Relaxed structures from a DFT study of interstitial Cl inside the layer in free-standing monolayer BiOCl

They can include metastable forms and reference structures, such as a clean host or a free molecule. Learned potentials proposed many of the starting structures, and made any amorphous part.

A slab (Bi50Cl51O50, charge +1), relaxed in HSE06:
151
Lattice="19.2772 0 0 0 19.2772 0 0 0 21" pbc="T T F"
Cl 18.722 0.19 6.914
Bi 17.073 17.59 7.133
Cl 15.202 19.255 7.793
Cl 18.945 15.864 8.078
Cl 15.37 15.502 8.226
Cl 0.018 3.894 8.343
Cl 15.461 3.897 8.324
Cl 11.495 0.013 8.403
Cl 3.856 3.816 8.422
Cl 7.699 3.845 8.403
Cl 11.566 3.834 8.376
Cl 0.032 7.744 8.398
Cl 3.858 7.709 8.417
Cl 7.709 7.699 8.409
Cl 11.568 7.716 8.398
Cl 15.427 7.748 8.386
Cl 0.033 11.562 8.431
Cl 3.883 11.582 8.441
Cl 7.693 11.585 8.426
Cl 11.534 11.563 8.412
Cl 15.427 11.556 8.419
Cl 11.506 15.401 8.405
Cl 7.678 19.235 8.437
Cl 7.672 15.443 8.455
Cl 3.856 15.452 8.481
Cl 3.869 19.255 8.485
Bi 17.371 2.132 9.685
Cl 17.666 17.861 9.708
Bi 5.795 1.936 9.805
Bi 9.64 1.925 9.776
Bi 13.447 1.972 9.772
Bi 1.926 5.806 9.794
Bi 5.799 5.789 9.794
Bi 9.645 5.788 9.783
Bi 13.512 5.814 9.774
Bi 17.355 5.877 9.758
Bi 1.926 9.639 9.812
Bi 5.79 9.629 9.818
Bi 9.65 9.63 9.805
Bi 13.51 9.645 9.797
Bi 17.357 9.701 9.806
Bi 13.459 13.444 9.818
Bi 5.811 13.471 9.835
Bi 9.633 13.476 9.817
Bi 5.787 17.343 9.841
Bi 9.644 17.343 9.808
Bi 13.472 17.255 9.833
Bi 1.981 1.97 9.882
Bi 1.993 13.432 9.891
Bi 17.351 13.545 9.915
Bi 1.972 17.295 10.035
O 17.157 19.146 10.561
O 15.497 1.936 10.939
O 13.501 0.044 11.003
O 11.57 1.943 11.014
O 19.217 1.934 10.977
O 13.503 3.84 11.004
O 9.649 3.861 11.043
O 17.352 3.901 10.971
O 0.008 5.801 11.027
O 7.724 5.779 11.047
O 11.585 5.78 11.035
O 15.426 5.807 11.011
O 13.499 7.716 11.039
O 17.358 7.731 11.045
O 15.392 13.495 11.045
O 13.434 15.355 11.035
O 5.798 0.003 11.099
O 9.642 0.001 11.057
O 7.72 1.93 11.066
O 3.883 1.953 11.088
O 1.942 3.836 11.055
O 5.798 3.868 11.067
O 3.857 5.78 11.06
O 1.937 7.713 11.059
O 5.794 7.694 11.067
O 9.648 7.696 11.054
O 3.876 9.623 11.081
O 7.718 9.619 11.077
O 11.561 9.63 11.058
O 0.011 9.655 11.069
O 15.427 9.655 11.058
O 5.809 11.55 11.085
O 1.975 11.558 11.099
O 9.621 11.55 11.069
O 13.473 11.562 11.069
O 17.355 11.605 11.088
O 0.051 13.48 11.088
O 3.888 13.464 11.125
O 7.713 13.501 11.097
O 11.541 13.462 11.075
O 1.977 15.348 11.117
O 5.769 15.415 11.128
O 9.653 15.415 11.088
O 7.72 17.341 11.089
O 11.582 17.348 11.08
O 1.96 0.077 11.182
O 15.2 17.277 11.164
O 3.827 17.357 11.187
O 17.387 15.245 11.276
O 0.344 17.32 11.492
Bi 15.326 19.167 12.232
Bi 7.754 0.004 12.334
Bi 11.567 0.002 12.314
Bi 15.433 3.805 12.27
Bi 19.243 3.805 12.285
Bi 3.89 3.906 12.335
Bi 7.734 3.858 12.309
Bi 11.568 3.874 12.294
Bi 0.004 7.691 12.313
Bi 3.861 7.703 12.33
Bi 7.723 7.698 12.32
Bi 11.577 7.705 12.31
Bi 15.43 7.698 12.303
Bi 7.727 11.539 12.337
Bi 11.563 11.54 12.349
Bi 11.564 15.381 12.333
Bi 15.467 15.45 12.326
Bi 3.974 0.045 12.407
Bi 3.88 11.508 12.384
Bi 0.001 11.558 12.371
Bi 15.414 11.572 12.352
Bi 3.914 15.336 12.393
Bi 7.738 15.42 12.352
Bi 19.217 15.375 12.441
Bi 0.283 19.173 12.602
Cl 13.561 1.924 13.635
Cl 17.339 2.01 13.628
Cl 5.804 1.949 13.742
Cl 9.677 1.931 13.697
Cl 1.927 5.783 13.687
Cl 5.788 5.771 13.716
Cl 9.673 5.762 13.698
Cl 13.511 5.764 13.666
Cl 17.348 5.777 13.656
Cl 1.953 9.622 13.721
Cl 5.803 9.608 13.734
Cl 9.642 9.612 13.718
Cl 13.49 9.632 13.701
Cl 17.349 9.639 13.693
Cl 13.442 13.437 13.719
Cl 9.646 13.496 13.728
Cl 17.339 17.336 13.715
Cl 9.667 17.385 13.715
Cl 1.897 1.993 13.756
Cl 17.353 13.331 13.827
Cl 2.002 13.406 13.776
Cl 5.786 13.501 13.754
Cl 5.795 17.38 13.752
Cl 13.483 17.517 13.773
Cl 1.955 17.719 14.086

A slab (Bi50Cl51O50, charge +1), relaxed in HSE06:
151
Lattice="19.2772 0 0 0 19.2772 0 0 0 21" pbc="T T F"
Cl 15.065 18.986 7.163
Cl 19.083 0.281 7.616
Cl 15.362 15.306 7.643
Cl 11.524 3.893 7.81
Cl 0.095 3.973 7.821
Cl 15.338 4.008 7.768
Cl 11.455 15.387 7.799
Cl 11.439 19.259 7.802
Cl 7.675 3.86 7.893
Cl 0.058 7.735 7.916
Cl 3.852 7.694 7.928
Cl 7.684 7.713 7.891
Cl 11.525 7.768 7.851
Cl 15.427 7.78 7.854
Cl 7.653 11.592 7.913
Cl 11.529 11.566 7.865
Cl 15.445 11.55 7.896
Cl 7.626 15.441 7.927
Cl 7.646 19.244 7.912
Cl 3.862 3.811 7.973
Cl 0.051 11.571 7.951
Cl 3.872 11.57 7.961
Cl 3.739 15.59 7.977
Cl 0.083 15.516 8.102
Cl 3.846 19.232 8.066
Bi 16.782 17.573 8.429
Bi 17.514 2.086 9.022
Bi 13.278 17.277 9.106
Bi 9.608 1.945 9.241
Bi 13.424 2.06 9.152
Bi 13.477 5.857 9.201
Bi 17.317 5.866 9.232
Bi 13.489 9.655 9.25
Bi 13.48 13.444 9.232
Bi 9.57 17.35 9.247
Bi 5.771 1.959 9.323
Bi 1.938 5.765 9.301
Bi 5.802 5.795 9.294
Bi 9.629 5.816 9.256
Bi 1.954 9.619 9.32
Bi 5.788 9.626 9.317
Bi 9.635 9.645 9.277
Bi 17.355 9.678 9.289
Bi 9.623 13.483 9.282
Bi 5.811 13.442 9.364
Bi 1.95 13.455 9.435
Bi 17.437 13.499 9.368
Bi 5.805 17.363 9.37
Bi 1.911 1.885 9.496
Bi 2.069 17.166 9.491
O 16.828 0.098 9.736
O 15.4 17.226 10.135
O 13.503 19.264 10.313
O 11.588 1.951 10.439
O 15.306 2.05 10.415
O 19.165 2.053 10.441
O 13.441 3.921 10.422
O 13.414 15.413 10.409
O 9.635 0.02 10.495
O 9.656 3.87 10.505
O 17.299 3.971 10.49
O 0.004 5.785 10.524
O 7.732 5.789 10.54
O 11.547 5.824 10.504
O 15.375 5.838 10.464
O 9.635 7.729 10.526
O 17.345 7.718 10.531
O 13.474 7.754 10.508
O 11.551 9.664 10.518
O 15.421 9.658 10.527
O 9.62 11.569 10.55
O 13.488 11.571 10.518
O 11.55 13.471 10.506
O 15.394 13.519 10.485
O 9.63 15.406 10.528
O 11.526 17.351 10.46
O 5.852 0.008 10.614
O 7.733 1.956 10.557
O 1.952 3.812 10.622
O 5.804 3.884 10.585
O 3.87 5.773 10.585
O 1.942 7.703 10.575
O 5.8 7.694 10.571
O 0.009 9.632 10.57
O 3.884 9.611 10.593
O 7.713 9.63 10.57
O 1.973 11.517 10.643
O 5.811 11.542 10.591
O 17.357 11.579 10.582
O 7.7 13.49 10.582
O 5.769 15.414 10.634
O 7.732 17.343 10.586
Cl 18.444 18.177 10.573
O 3.942 1.936 10.666
O 0.056 13.408 10.657
O 3.912 13.441 10.678
O 17.434 15.25 10.73
O 2.094 15.353 10.663
O 3.877 17.396 10.737
O 1.941 0.21 11.034
O 0.402 17.227 11.201
Bi 15.4 0.087 11.421
Bi 15.407 15.495 11.622
Bi 11.622 0.017 11.708
Bi 11.56 3.901 11.74
Bi 15.378 3.872 11.695
Bi 19.148 3.882 11.745
Bi 7.821 0.026 11.84
Bi 3.904 3.923 11.843
Bi 7.747 3.872 11.807
Bi 0 7.676 11.814
Bi 3.857 7.698 11.846
Bi 7.72 7.712 11.815
Bi 11.564 7.727 11.779
Bi 15.405 7.724 11.777
Bi 7.734 11.537 11.842
Bi 11.557 11.57 11.793
Bi 15.395 11.572 11.787
Bi 7.757 15.416 11.845
Bi 11.578 15.406 11.759
Bi 0.028 11.464 11.876
Bi 3.882 11.504 11.901
Bi 3.948 15.312 11.93
Bi 4.096 0.047 11.952
Bi 19.042 15.182 12.151
Bi 0.59 0.06 12.686
Cl 17.305 1.881 13.039
Cl 13.503 17.409 13.009
Cl 13.538 1.852 13.053
Cl 13.466 5.801 13.141
Cl 13.485 13.541 13.128
Cl 9.729 1.917 13.156
Cl 1.925 5.811 13.206
Cl 5.815 5.777 13.228
Cl 9.69 5.774 13.181
Cl 17.321 5.805 13.172
Cl 5.831 9.6 13.244
Cl 9.657 9.647 13.202
Cl 17.315 9.616 13.19
Cl 13.503 9.67 13.171
Cl 9.672 13.51 13.196
Cl 9.713 17.385 13.162
Cl 5.909 1.967 13.283
Cl 1.936 9.582 13.251
Cl 2.022 13.368 13.328
Cl 5.836 13.474 13.278
Cl 5.911 17.376 13.282
Cl 17.337 13.375 13.351
Cl 17.405 17.022 13.415
Cl 1.92 2.054 13.645
Cl 2.176 17.673 13.837

A slab (Bi50Cl51O50, charge +1), relaxed in HSE06:
151
Lattice="19.2772 0 0 0 19.2772 0 0 0 21" pbc="T T F"
Cl 4.147 19.012 7.191
Cl 3.899 15.332 7.498
Cl 0.099 0.306 7.605
Cl 3.939 3.991 7.716
Cl 19.213 3.959 7.746
Cl 7.757 3.883 7.761
Cl 11.606 3.853 7.846
Cl 11.59 7.709 7.842
Cl 3.855 7.767 7.796
Cl 7.754 7.756 7.8
Cl 3.843 11.544 7.838
Cl 7.744 11.565 7.814
Cl 7.831 15.387 7.751
Cl 7.84 19.258 7.751
Cl 15.412 3.809 7.921
Cl 15.431 7.692 7.877
Cl 19.232 7.734 7.859
Cl 11.622 11.586 7.864
Cl 15.407 11.569 7.91
Cl 19.24 11.566 7.887
Cl 11.653 15.435 7.883
Cl 11.638 19.242 7.872
Cl 19.221 15.511 8.039
Cl 15.515 15.55 7.981
Cl 15.43 19.223 8.03
Bi 2.514 17.432 8.388
Bi 1.722 2.101 8.944
Bi 5.86 2.039 9.1
Bi 5.797 5.843 9.143
Bi 6.019 17.284 9.07
Bi 9.673 1.935 9.192
Bi 9.651 5.813 9.202
Bi 13.477 5.79 9.247
Bi 1.953 5.867 9.174
Bi 5.786 9.65 9.196
Bi 9.645 9.64 9.227
Bi 1.925 9.673 9.232
Bi 5.817 13.43 9.191
Bi 9.669 13.481 9.233
Bi 9.733 17.335 9.199
Bi 13.502 1.955 9.28
Bi 17.33 5.772 9.256
Bi 13.494 9.627 9.267
Bi 17.33 9.626 9.269
Bi 13.481 13.449 9.312
Bi 1.82 13.484 9.304
Bi 13.519 17.349 9.331
Bi 17.347 1.876 9.429
Bi 17.319 13.48 9.37
Bi 17.281 17.232 9.547
O 2.34 0.072 9.783
O 3.881 17.198 10.059
O 5.791 19.247 10.28
O 9.651 0.014 10.449
O 7.694 1.942 10.392
O 3.978 2.006 10.353
O 0.088 2.067 10.36
O 1.972 3.947 10.413
O 5.83 3.905 10.364
O 3.896 5.828 10.404
O 3.884 13.526 10.426
O 5.868 15.413 10.363
O 7.766 17.347 10.416
O 11.551 1.951 10.511
O 9.624 3.864 10.457
O 13.476 3.884 10.537
O -0.001 5.776 10.47
O 7.73 5.81 10.45
O 11.546 5.786 10.491
O 15.412 5.778 10.532
O 1.932 7.714 10.474
O 5.804 7.741 10.451
O 9.64 7.722 10.473
O 13.479 7.693 10.523
O 17.344 7.7 10.521
O 3.861 9.649 10.47
O 11.565 9.627 10.517
O 15.402 9.608 10.539
O 19.273 9.635 10.517
O 7.725 9.656 10.468
O 13.475 11.539 10.541
O 1.928 11.573 10.521
O 5.793 11.571 10.46
O 9.658 11.563 10.501
O 7.729 13.465 10.454
O 11.581 13.484 10.534
O 9.654 15.398 10.48
O 11.553 17.336 10.543
Cl 0.96 18.313 10.5
O 13.438 0.002 10.576
O 15.335 1.937 10.63
O 17.32 3.822 10.566
O 17.309 11.522 10.586
O 15.375 13.445 10.627
O 19.234 13.404 10.579
O 1.84 15.284 10.63
O 17.227 15.341 10.639
O 13.51 15.408 10.6
O 15.414 17.379 10.713
O 17.323 0.154 10.939
O 18.856 17.276 11.219
Bi 3.924 0.117 11.447
Bi 3.885 3.869 11.621
Bi 3.856 15.472 11.566
Bi 7.686 0 11.663
Bi 0.109 3.865 11.686
Bi 7.724 3.9 11.68
Bi 3.875 7.723 11.722
Bi 7.71 7.722 11.724
Bi 3.874 11.576 11.735
Bi 7.728 11.559 11.745
Bi 7.702 15.395 11.712
Bi 11.471 0.014 11.793
Bi 11.535 3.869 11.758
Bi 15.388 3.92 11.802
Bi 0.003 7.676 11.758
Bi 11.56 7.709 11.764
Bi 15.419 7.7 11.795
Bi 11.553 11.536 11.789
Bi 15.409 11.505 11.848
Bi 19.253 11.482 11.817
Bi 11.532 15.414 11.8
Bi 15.185 0.068 11.923
Bi 15.344 15.309 11.893
Bi 0.206 15.246 12.047
Bi 18.684 19.191 12.612
Cl 1.988 1.843 12.952
Cl 5.692 1.8 13.011
Cl 5.776 17.403 12.963
Cl 9.551 1.914 13.108
Cl 1.965 5.783 13.103
Cl 5.798 5.781 13.08
Cl 9.583 5.763 13.128
Cl 1.972 9.615 13.131
Cl 9.616 9.64 13.149
Cl 5.775 9.656 13.114
Cl 5.793 13.54 13.071
Cl 9.599 13.496 13.146
Cl 9.566 17.385 13.12
Cl 13.372 1.963 13.241
Cl 13.461 5.785 13.177
Cl 17.362 5.806 13.152
Cl 13.452 9.593 13.191
Cl 17.349 9.582 13.194
Cl 1.993 13.389 13.246
Cl 13.447 13.466 13.231
Cl 13.362 17.367 13.241
Cl 17.269 13.359 13.274
Cl 1.838 17.04 13.385
Cl 17.3 2.021 13.495
Cl 17.051 17.615 13.809

A slab (Bi50Cl51O50, net moment 1 μB), relaxed in HSE06:
151
Lattice="19.2772 0 0 0 19.2772 0 0 0 21" pbc="T T F"
Cl 17.345 17.339 6.661
Cl 0.014 0.013 8.863
Cl 15.404 0.016 8.871
Cl 0.016 15.405 8.872
Cl 15.406 15.405 8.867
Cl 3.915 0.029 8.994
Cl 7.71 -0.001 9.019
Cl 11.509 0.026 8.993
Cl 0.029 3.913 8.992
Cl 3.874 3.873 9.005
Cl 7.711 3.861 9.017
Cl 11.544 3.877 9.006
Cl 15.397 3.911 8.991
Cl -0.001 7.71 9.015
Cl 3.862 7.711 9.015
Cl 7.711 7.711 9.02
Cl 11.56 7.711 9.016
Cl 15.423 7.711 9.015
Cl 0.025 11.511 8.992
Cl 3.878 11.546 9.006
Cl 11.548 11.549 9.005
Cl 15.394 11.508 8.992
Cl 7.711 11.561 9.017
Cl 3.913 15.397 8.993
Cl 7.712 15.424 9.019
Cl 11.506 15.394 8.994
Bi 17.349 17.349 9.091
Bi 5.793 1.919 10.409
Bi 9.632 1.924 10.413
Bi 1.975 1.974 10.4
Bi 13.451 1.97 10.401
Bi 17.345 1.954 10.411
Bi 1.921 5.792 10.407
Bi 5.786 5.785 10.42
Bi 9.638 5.783 10.414
Bi 13.497 5.789 10.411
Bi 17.352 5.784 10.408
Bi 1.925 9.633 10.411
Bi 5.784 9.639 10.414
Bi 9.636 9.637 10.42
Bi 13.501 9.63 10.407
Bi 17.347 9.637 10.409
Bi 13.448 13.449 10.4
Bi 1.971 13.452 10.4
Bi 5.789 13.499 10.413
Bi 9.63 13.503 10.409
Bi 17.354 13.466 10.411
Bi 1.953 17.345 10.412
Bi 9.638 17.347 10.412
Bi 5.784 17.352 10.412
Bi 13.469 17.354 10.412
O 1.942 0.033 11.611
O 13.468 0.03 11.61
O 17.355 0.123 11.635
O 0.032 1.94 11.61
O 15.394 1.952 11.608
O 0.028 13.469 11.609
O 15.39 13.481 11.611
O 17.345 15.299 11.633
O 1.954 15.393 11.61
O 13.479 15.39 11.611
O 15.301 17.345 11.636
O 0.121 17.355 11.637
O 5.784 0.002 11.671
O 9.644 0.002 11.671
O 3.863 1.945 11.66
O 7.713 1.923 11.68
O 11.556 1.946 11.662
O 17.354 3.846 11.663
O 1.947 3.863 11.657
O 5.79 3.865 11.673
O 9.63 3.863 11.673
O 13.475 3.866 11.66
O 0.002 5.784 11.667
O 3.864 5.79 11.673
O 7.708 5.786 11.679
O 11.56 5.792 11.672
O 15.421 5.778 11.667
O 1.925 7.713 11.675
O 5.787 7.709 11.677
O 9.635 7.713 11.678
O 13.497 7.709 11.675
O 17.35 7.711 11.668
O 0.001 9.643 11.667
O 3.862 9.631 11.672
O 7.714 9.636 11.679
O 11.558 9.632 11.673
O 15.42 9.638 11.667
O 1.948 11.556 11.66
O 5.792 11.559 11.673
O 9.632 11.557 11.673
O 13.476 11.559 11.658
O 17.346 11.574 11.664
O 3.866 13.477 11.663
O 7.709 13.499 11.68
O 11.559 13.478 11.66
O 5.778 15.421 11.671
O 9.638 15.42 11.672
O 7.711 17.35 11.673
O 11.576 17.346 11.669
O 3.846 17.354 11.668
Bi 15.48 15.478 12.772
Bi 19.219 15.477 12.801
Bi 15.479 19.222 12.801
Bi 19.221 19.222 12.772
Bi 3.836 0.005 12.928
Bi 7.713 -0.001 12.928
Bi 11.593 0.006 12.923
Bi 0.004 3.837 12.928
Bi 15.417 3.83 12.922
Bi 3.865 3.866 12.934
Bi 7.712 3.86 12.93
Bi 11.557 3.866 12.939
Bi -0.001 7.712 12.924
Bi 3.859 7.712 12.929
Bi 7.711 7.711 12.936
Bi 11.563 7.71 12.929
Bi 15.423 7.709 12.924
Bi 0.005 11.592 12.922
Bi 3.865 11.556 12.939
Bi 7.71 11.563 12.931
Bi 11.558 11.557 12.934
Bi 15.418 11.585 12.928
Bi 3.828 15.416 12.923
Bi 7.709 15.423 12.928
Bi 11.587 15.417 12.929
Cl 17.349 17.35 14.25
Cl 1.944 1.947 14.294
Cl 5.774 1.928 14.321
Cl 9.646 1.927 14.324
Cl 13.471 1.954 14.292
Cl 17.359 1.994 14.314
Cl 1.928 5.776 14.32
Cl 5.782 5.782 14.339
Cl 9.636 5.786 14.336
Cl 13.497 5.777 14.322
Cl 17.352 5.77 14.309
Cl 1.926 9.644 14.322
Cl 5.786 9.636 14.336
Cl 9.64 9.639 14.339
Cl 13.494 9.646 14.321
Cl 17.348 9.651 14.309
Cl 17.341 13.429 14.314
Cl 1.952 13.47 14.292
Cl 5.777 13.496 14.324
Cl 9.647 13.494 14.322
Cl 13.478 13.476 14.294
Cl 9.653 17.348 14.311
Cl 13.433 17.343 14.314
Cl 1.99 17.358 14.314
Cl 5.769 17.352 14.311

A slab (Bi50Cl51O50, net moment 1 μB), relaxed in HSE06:
151
Lattice="19.2772 0 0 0 19.2772 0 0 0 21" pbc="T T F"
Cl 4.214 18.97 7.156
Cl 0.216 0.248 7.612
Cl 3.917 15.294 7.642
Cl 7.752 3.883 7.814
Cl 3.937 4 7.769
Cl 19.181 3.962 7.83
Cl 7.823 15.379 7.806
Cl 7.837 19.262 7.805
Cl 11.606 3.854 7.897
Cl 11.596 7.71 7.897
Cl 15.427 7.691 7.933
Cl 19.225 7.73 7.919
Cl 3.85 7.774 7.859
Cl 7.75 7.76 7.857
Cl 3.832 11.548 7.901
Cl 7.748 11.56 7.871
Cl 11.625 11.587 7.92
Cl 11.655 15.433 7.932
Cl 11.635 19.239 7.918
Cl 15.418 3.806 7.978
Cl 15.412 11.57 7.969
Cl 19.228 11.571 7.957
Cl 15.544 15.581 7.997
Cl 19.204 15.518 8.101
Cl 15.441 19.219 8.069
Bi 2.482 17.567 8.433
Bi 1.787 2.088 9.048
Bi 5.99 17.27 9.123
Bi 5.853 2.051 9.168
Bi 5.799 5.851 9.22
Bi 9.67 1.938 9.256
Bi 13.509 1.952 9.341
Bi 9.65 5.81 9.274
Bi 13.48 5.79 9.312
Bi 17.341 5.759 9.318
Bi 1.956 5.862 9.251
Bi 9.644 9.641 9.296
Bi 13.492 9.622 9.336
Bi 17.326 9.616 9.34
Bi 1.925 9.674 9.308
Bi 5.789 9.651 9.27
Bi 5.797 13.441 9.251
Bi 9.656 13.48 9.301
Bi 9.706 17.344 9.267
Bi 13.47 13.442 9.386
Bi 1.842 13.498 9.386
Bi 13.475 17.356 9.388
Bi 17.378 1.876 9.512
Bi 17.329 13.453 9.455
Bi 17.218 17.173 9.516
O 2.466 0.091 9.73
O 3.878 17.219 10.145
O 5.77 19.262 10.325
O 3.954 2.046 10.426
O 5.831 3.91 10.437
O 5.861 15.41 10.425
O 9.642 0.013 10.511
O 7.69 1.947 10.451
O 0.12 2.035 10.464
O 9.624 3.865 10.519
O 1.977 3.962 10.504
O 0 5.779 10.539
O 3.9 5.831 10.48
O 7.729 5.815 10.517
O 1.933 7.714 10.546
O 5.802 7.746 10.523
O 9.642 7.722 10.542
O 3.858 9.654 10.544
O 7.725 9.656 10.534
O 5.79 11.568 10.534
O 3.883 13.519 10.501
O 7.729 13.468 10.522
O 9.647 15.405 10.543
O 7.748 17.348 10.474
O 13.432 0.002 10.629
O 11.547 1.947 10.571
O 17.333 3.804 10.634
O 13.475 3.876 10.599
O 11.549 5.785 10.555
O 15.41 5.767 10.599
O 13.482 7.691 10.587
O 17.34 7.697 10.59
O 11.566 9.627 10.585
O 15.399 9.608 10.61
O 19.27 9.627 10.587
O 13.472 11.54 10.61
O 1.921 11.576 10.599
O 9.656 11.562 10.566
O 11.576 13.484 10.599
O 11.547 17.34 10.601
Cl 0.851 18.177 10.59
O 15.344 1.928 10.679
O 17.309 11.515 10.659
O 15.375 13.442 10.696
O 19.225 13.406 10.675
O 1.841 15.252 10.745
O 13.507 15.408 10.654
O 17.207 15.355 10.691
O 15.403 17.385 10.752
O 17.338 0.19 11.044
O 18.893 17.231 11.219
Bi 3.875 0.072 11.427
Bi 3.864 15.492 11.635
Bi 7.659 0.011 11.72
Bi 3.899 3.869 11.709
Bi 11.463 0.022 11.85
Bi 0.127 3.873 11.759
Bi 7.719 3.893 11.75
Bi 11.534 3.866 11.818
Bi -0.001 7.672 11.827
Bi 3.872 7.72 11.79
Bi 7.714 7.722 11.791
Bi 11.559 7.706 11.827
Bi 3.882 11.571 11.801
Bi 7.72 11.566 11.807
Bi 7.699 15.402 11.77
Bi 15.38 3.913 11.854
Bi 15.422 7.692 11.857
Bi 11.545 11.534 11.855
Bi 15.398 11.501 11.914
Bi 19.254 11.46 11.891
Bi 15.337 15.314 11.946
Bi 11.524 15.414 11.859
Bi 15.195 0.042 11.961
Bi 0.218 15.178 12.157
Bi 18.709 0.056 12.696
Cl 5.77 17.411 13.034
Cl 5.733 1.846 13.072
Cl 1.967 1.873 13.079
Cl 9.546 1.912 13.18
Cl 1.961 5.797 13.198
Cl 5.81 5.79 13.167
Cl 9.59 5.768 13.205
Cl 17.357 5.801 13.232
Cl 1.964 9.612 13.22
Cl 9.619 9.64 13.227
Cl 5.776 9.662 13.198
Cl 5.794 13.536 13.154
Cl 9.604 13.503 13.222
Cl 9.56 17.384 13.187
Cl 13.371 1.967 13.305
Cl 13.463 5.772 13.252
Cl 13.45 9.596 13.269
Cl 17.346 9.576 13.277
Cl 13.443 13.471 13.304
Cl 13.367 17.363 13.308
Cl 1.946 13.372 13.369
Cl 17.26 13.364 13.36
Cl 1.858 17.032 13.447
Cl 17.356 2.05 13.656
Cl 17.115 17.65 13.844

A slab (Bi50Cl51O50, charge +1), relaxed in HSE06:
151
Lattice="19.2772 0 0 0 19.2772 0 0 0 21" pbc="T T F"
Cl 4.217 18.986 7.162
Cl 0.205 0.275 7.614
Cl 3.921 15.305 7.642
Cl 7.757 3.891 7.808
Cl 3.946 4.004 7.766
Cl 19.185 3.965 7.82
Cl 7.756 7.766 7.848
Cl 7.829 15.385 7.798
Cl 7.841 19.258 7.8
Cl 11.608 3.858 7.889
Cl 11.598 7.71 7.888
Cl 15.433 7.691 7.924
Cl 19.226 7.731 7.913
Cl 3.854 7.778 7.851
Cl 3.838 11.548 7.894
Cl 7.753 11.563 7.862
Cl 11.63 11.589 7.909
Cl 19.233 11.571 7.948
Cl 11.656 15.439 7.924
Cl 11.638 19.242 7.91
Cl 15.422 3.806 7.971
Cl 15.412 11.568 7.957
Cl 15.546 15.591 7.973
Cl 19.202 15.514 8.101
Cl 15.439 19.229 8.064
Bi 2.497 17.575 8.429
Bi 1.771 2.088 9.023
Bi 6.001 17.278 9.104
Bi 9.675 1.944 9.238
Bi 5.858 2.06 9.151
Bi 1.966 5.866 9.231
Bi 5.806 5.856 9.2
Bi 5.794 9.654 9.247
Bi 5.801 13.443 9.23
Bi 9.712 17.348 9.245
Bi 13.512 1.958 9.32
Bi 9.654 5.815 9.252
Bi 13.482 5.794 9.29
Bi 17.345 5.765 9.298
Bi 9.648 9.644 9.274
Bi 13.495 9.625 9.313
Bi 17.329 9.618 9.317
Bi 1.928 9.677 9.287
Bi 9.659 13.483 9.279
Bi 13.471 13.44 9.361
Bi 1.844 13.5 9.367
Bi 17.333 13.455 9.433
Bi 13.477 17.362 9.367
Bi 17.374 1.884 9.496
Bi 17.212 17.165 9.489
O 2.455 0.098 9.738
O 3.883 17.226 10.134
O 5.779 19.263 10.312
O 3.976 2.049 10.414
O 7.695 1.95 10.437
O 0.118 2.051 10.443
O 5.841 3.92 10.421
O 5.868 15.412 10.407
O 9.647 0.019 10.493
O 9.627 3.868 10.502
O 1.984 3.969 10.489
O 0.002 5.783 10.521
O 3.907 5.837 10.463
O 7.736 5.823 10.501
O 11.552 5.787 10.536
O 1.937 7.716 10.528
O 9.648 7.727 10.523
O 5.808 7.752 10.506
O 3.861 9.657 10.524
O 7.732 9.662 10.515
O 5.794 11.569 10.515
O 9.663 11.566 10.547
O 3.889 13.518 10.483
O 7.733 13.469 10.503
O 9.653 15.405 10.525
O 7.756 17.351 10.457
O 13.43 0.007 10.611
O 11.55 1.955 10.553
O 17.33 3.811 10.621
O 13.48 3.882 10.582
O 15.413 5.772 10.582
O 13.484 7.692 10.568
O 17.342 7.701 10.572
O 11.57 9.628 10.566
O 15.4 9.61 10.589
O 19.274 9.631 10.568
O 13.473 11.54 10.588
O 17.31 11.516 10.64
O 1.925 11.578 10.581
O 11.583 13.488 10.579
O 13.513 15.413 10.632
O 11.55 17.342 10.583
Cl 0.836 18.173 10.577
O 15.341 1.933 10.664
O 15.37 13.439 10.676
O 19.227 13.408 10.655
O 1.849 15.249 10.731
O 17.187 15.351 10.66
O 15.404 17.395 10.734
O 17.341 0.21 11.036
O 18.879 17.222 11.202
Bi 3.881 0.087 11.42
Bi 3.877 15.495 11.62
Bi 7.661 0.016 11.705
Bi 0.134 3.881 11.745
Bi 3.905 3.873 11.695
Bi 7.723 3.899 11.738
Bi 11.462 0.026 11.837
Bi 11.536 3.871 11.803
Bi 15.379 3.922 11.84
Bi 0.003 7.675 11.812
Bi 3.878 7.723 11.776
Bi 7.719 7.726 11.776
Bi 11.564 7.71 11.811
Bi 15.424 7.696 11.843
Bi 11.549 11.536 11.839
Bi 3.888 11.572 11.784
Bi 7.726 11.569 11.79
Bi 7.704 15.405 11.756
Bi 11.526 15.415 11.842
Bi 15.185 0.046 11.949
Bi 15.401 11.502 11.898
Bi 19.256 11.462 11.874
Bi 15.334 15.31 11.928
Bi 0.241 15.179 12.153
Bi 18.688 0.064 12.691
Cl 1.979 1.882 13.038
Cl 5.783 17.406 13.009
Cl 5.746 1.853 13.052
Cl 5.817 5.801 13.139
Cl 5.8 13.539 13.126
Cl 9.555 1.916 13.153
Cl 1.963 5.804 13.17
Cl 9.594 5.773 13.177
Cl 13.468 5.776 13.225
Cl 17.358 5.81 13.204
Cl 1.967 9.615 13.188
Cl 9.627 9.645 13.199
Cl 13.452 9.597 13.24
Cl 17.348 9.58 13.249
Cl 5.78 9.668 13.168
Cl 9.611 13.506 13.193
Cl 9.571 17.384 13.159
Cl 13.374 1.966 13.281
Cl 17.259 13.367 13.326
Cl 13.446 13.473 13.275
Cl 13.369 17.373 13.28
Cl 1.945 13.37 13.351
Cl 1.877 17.018 13.417
Cl 17.361 2.056 13.649
Cl 17.105 17.675 13.838
